Relaxed structures from a DFT study of these cases:
- triethylaluminium adsorbed on amorphous SiO2 with 4.1 OH per nm²
- the reaction O-H* + AlEt3 → O-AlEt2* + C2H6 (AlEt3 = triethylaluminium) on amorphous SiO2 with 4.1 OH per nm²

They can include metastable forms and reference structures, such as a clean host or a free molecule. Learned potentials proposed many of the starting structures, and made any amorphous part.

A slab (AlC4H21O60Si29), relaxed in r2SCAN+rVV10 with the first 34 atoms held:
115
Lattice="12.0481 0 0 -0.1842 12.0409 0 0 0 32.5" pbc="T T F"
H 6.495 8.504 6
H 1.397 2.37 6.221
H 5.891 4.253 6.189
H 11.44 11.547 6.236
O 0.269 11.591 6.618
O 0.771 2.226 6.933
O 8.161 3.645 7.092
H 10.633 4.226 7.212
Si 6.606 3.958 7.436
Si 6.571 8.685 7.449
Si 0.771 0.764 7.654
O 7.192 10.182 7.744
H 2.94 4.14 7.884
Si 9.444 3.98 8.027
O 5.941 2.668 8.148
O 7.549 7.546 8.092
O 5.076 8.57 8.086
O 2.237 0.405 8.21
O 6.488 5.182 8.481
O 9.145 0.083 8.704
O 11.695 0.874 8.784
O 9.067 5.368 8.81
O 3.884 10.753 8.875
O 9.703 2.679 8.951
Si 7.654 6.183 8.968
Si 7.948 10.878 9.001
Si 3.326 0.06 9.347
Si 10.2 1.178 9.301
Si 4.285 9.267 9.312
O 8.806 9.659 9.647
O 2.968 8.441 9.835
O 6.863 11.426 10.101
O 5.329 9.28 10.562
O 2.308 11.819 10.685
Si 3.011 4.294 9.33
O 2.998 5.89 9.471
O 4.471 1.166 9.662
Si 5.364 2.518 9.668
O 4.384 3.752 9.985
O 1.807 3.577 10.148
O 7.324 6.419 10.537
Si 2.842 7.023 10.58
O 6.53 2.638 10.804
O 10.361 1.096 10.9
Si 9.196 9.482 11.217
O 1.404 6.794 11.297
O 10.687 9.993 11.492
O 11.741 3.273 11.56
O 4.129 7.037 11.583
Si 1.309 3.305 11.669
O 9.003 7.967 11.723
Si 7.114 11.505 11.707
O 9.057 3.196 11.751
Si 10.458 2.365 11.91
Si 4.959 8.406 11.912
O 7.984 0.876 12.001
Si 7.625 2.447 11.987
Si 7.657 7.092 11.957
Si 2.011 0.282 12.14
O 8.175 10.366 12.103
O 1.961 1.913 12.221
O 0.332 11.79 12.355
O 6.407 7.998 12.488
O 1.715 4.568 12.632
Si 1.183 6.106 12.758
Si 11.45 10.562 12.797
O 5.88 11.377 12.752
O 3.993 9.266 12.872
O 7.934 6.061 13.17
O 0.271 9.309 13.326
O 2.755 11.614 13.268
O 10.701 1.823 13.404
O 11.714 6.102 13.356
O 7.169 2.766 13.506
O 1.957 7.157 13.739
O 10.405 11.193 13.882
Si 3.366 10.28 13.969
H 4.825 5.726 14.105
Si 1.166 8.446 14.373
Si 5.935 11.36 14.405
Si 10.322 0.661 14.459
Si 8.19 6.455 14.726
O 8.744 0.851 14.763
H 3.426 4.919 14.795
H 8.02 10.682 14.803
Si 7.459 1.875 14.86
Si 11.251 6.509 14.876
O 9.71 6.973 14.858
O 2.289 9.483 14.892
O 7.121 10.346 14.914
O 4.563 10.726 14.945
O 6.24 0.808 14.99
C 4.465 5.194 14.992
H 5.038 4.265 15.054
H 7.149 8.636 15.073
O 7.174 7.67 15.271
O 0.104 7.776 15.405
O 11.241 0.77 15.782
O 11.471 5.194 15.796
O 7.673 5.409 15.812
H 7.633 3.804 15.995
O 7.603 2.822 16.128
H 4.029 6.961 16.171
H 11.252 1.602 16.26
C 4.619 6.038 16.267
H 11.301 5.276 16.737
Al 6.472 6.498 16.687
H 4.169 5.508 17.115
H 9.015 8.075 17.588
H 9.22 6.436 18.189
C 7.177 7.18 18.379
C 8.7 7.381 18.373
H 6.683 8.132 18.615
H 6.897 6.511 19.201
H 9.079 7.778 19.319

A slab (AlC6H27O60Si29), relaxed in r2SCAN+rVV10 with the first 34 atoms held:
123
Lattice="12.0481 0 0 -0.1842 12.0409 0 0 0 32.5" pbc="T T F"
H 6.495 8.504 6
H 1.397 2.37 6.221
H 5.891 4.253 6.189
H 11.44 11.547 6.236
O 0.269 11.59 6.618
O 0.771 2.226 6.933
O 8.161 3.645 7.092
H 10.634 4.226 7.212
Si 6.606 3.958 7.436
Si 6.571 8.685 7.449
Si 0.771 0.764 7.654
O 7.192 10.182 7.744
H 2.94 4.14 7.884
Si 9.444 3.98 8.027
O 5.941 2.668 8.148
O 7.549 7.546 8.092
O 5.076 8.57 8.086
O 2.237 0.405 8.21
O 6.488 5.182 8.481
O 9.145 0.083 8.704
O 11.695 0.874 8.784
O 9.067 5.368 8.81
O 3.884 10.753 8.875
O 9.703 2.679 8.951
Si 7.654 6.183 8.968
Si 7.948 10.878 9
Si 3.326 0.06 9.346
Si 10.2 1.178 9.301
Si 4.285 9.267 9.312
O 8.806 9.659 9.647
O 2.968 8.441 9.835
O 6.863 11.426 10.101
O 5.329 9.28 10.562
O 2.308 11.819 10.685
Si 3.02 4.295 9.328
O 3.017 5.891 9.453
O 4.469 1.164 9.659
Si 5.362 2.513 9.662
O 4.39 3.749 9.989
O 1.816 3.582 10.145
O 7.324 6.424 10.534
Si 2.85 7.018 10.566
O 6.545 2.608 10.776
O 10.346 1.095 10.904
Si 9.192 9.476 11.22
O 1.4 6.786 11.258
O 11.738 3.281 11.531
O 10.663 10.025 11.534
O 4.133 7.025 11.571
Si 1.307 3.312 11.662
O 9.002 7.963 11.722
Si 7.096 11.486 11.705
O 9.044 3.179 11.756
Si 10.461 2.373 11.905
Si 4.961 8.396 11.912
Si 7.613 2.436 11.978
Si 7.659 7.077 11.968
Si 2.011 0.281 12.145
O 7.948 0.857 12.071
O 8.167 10.357 12.106
O 1.946 1.914 12.215
O 0.334 11.789 12.403
O 6.406 7.984 12.496
O 1.705 4.582 12.622
Si 1.179 6.126 12.73
O 5.848 11.293 12.712
O 3.966 9.247 12.853
Si 11.389 10.613 12.855
O 7.956 6.024 13.15
O 11.72 6.12 13.345
O 2.766 11.615 13.266
O 10.728 1.864 13.403
O 0.153 9.346 13.446
O 7.095 2.803 13.467
O 1.947 7.207 13.682
O 10.331 11.307 13.907
Si 3.365 10.267 13.959
Si 1.145 8.456 14.382
H 8.001 10.338 14.422
Si 5.95 11.246 14.363
Si 10.289 0.784 14.52
H 4.157 3.607 14.581
Si 8.264 6.358 14.722
Si 7.317 1.897 14.808
O 9.72 7.086 14.793
O 6.242 0.714 14.889
O 8.763 1.167 14.904
Si 11.227 6.539 14.858
O 2.264 9.504 14.881
O 7.141 10.252 14.85
O 4.57 10.669 14.939
H 3.695 1.985 15.043
H 1.67 3.433 15.094
H 7.023 8.193 15.212
C 3.812 3.005 15.433
O 7.126 7.251 15.405
O 0.163 7.708 15.439
O 8.397 4.946 15.54
O 11.175 5.233 15.829
O 11.132 0.975 15.88
C 2.434 3.528 15.881
H 9.289 4.798 15.9
H 12.009 0.602 15.977
H 7.406 3.763 16.006
H 11.96 4.694 15.978
O 6.958 2.874 16.069
H 2.491 4.586 16.163
H 2.059 2.989 16.758
Al 5.133 3.008 16.942
H 5.59 5.543 17.013
H 4.567 0.581 17.586
H 7.081 0.493 17.65
C 5.415 4.776 17.781
C 5.126 1.387 18.08
H 4.474 5.084 18.258
H 7.51 4.563 18.398
C 6.502 0.853 18.507
C 6.539 4.836 18.826
H 4.546 1.617 18.985
H 7.107 1.626 18.989
H 6.432 0.016 19.209
H 6.661 5.83 19.268
H 6.358 4.137 19.647
